Relaxed structures from a DFT study of the gas-phase reaction HfI4 + Si(OH)2(OSiH3)2 → Hf(OSi(OH)(OSiH3)2)I3 + HI; second reactant: a molecular model of a geminal silanol, surface modeled: silica

They can include metastable forms and fragments. Learned potentials proposed many of the starting structures.

A free molecule (7 H, 1 Hf, 3 I, 4 O and 3 Si atoms, singlet), relaxed in ωB97X-D3(BJ):
18
pbc="F F F"
Hf -1.758 1.277 1.782
I -1.311 2.834 3.899
I -2.794 2.96 -0.019
I -3.402 -0.576 2.85
O 0.082 0.789 1.306
Si 0.022 -0.301 0.109
O -1.654 -0.329 0.003
H -2.169 -1.142 -0.02
O 0.56 -1.768 0.468
Si 1.876 -2.708 0.111
H 3.097 -1.867 0.105
H 1.682 -3.329 -1.221
H 1.97 -3.753 1.155
O 0.682 0.215 -1.261
Si 0.757 1.628 -2.127
H -0.462 1.748 -2.96
H 0.86 2.774 -1.193
H 1.961 1.547 -2.986

The reactants' complex (8 H, 1 Hf, 4 I, 4 O and 3 Si atoms, singlet), relaxed in ωB97X-D3(BJ):
20
pbc="F F F"
Hf 0.945 0.672 2.106
I 2.797 -1.188 2.593
I 2.255 1.893 -0.003
I -1.128 -0.535 3.473
I 1.347 2.628 3.863
O -2.625 -0.323 0.242
H -2.779 -0.556 1.171
Si -1.195 0.336 -0.071
O -0.847 1.62 0.95
H -0.546 2.432 0.514
O 0.074 -0.626 0.389
Si 0.515 -2.182 -0.106
H 1.904 -2.13 -0.593
H -0.427 -2.494 -1.209
H 0.326 -3.102 1.03
O -1.104 0.771 -1.599
Si -0.083 0.714 -2.907
H -0.893 0.271 -4.065
H 0.994 -0.266 -2.633
H 0.469 2.064 -3.146
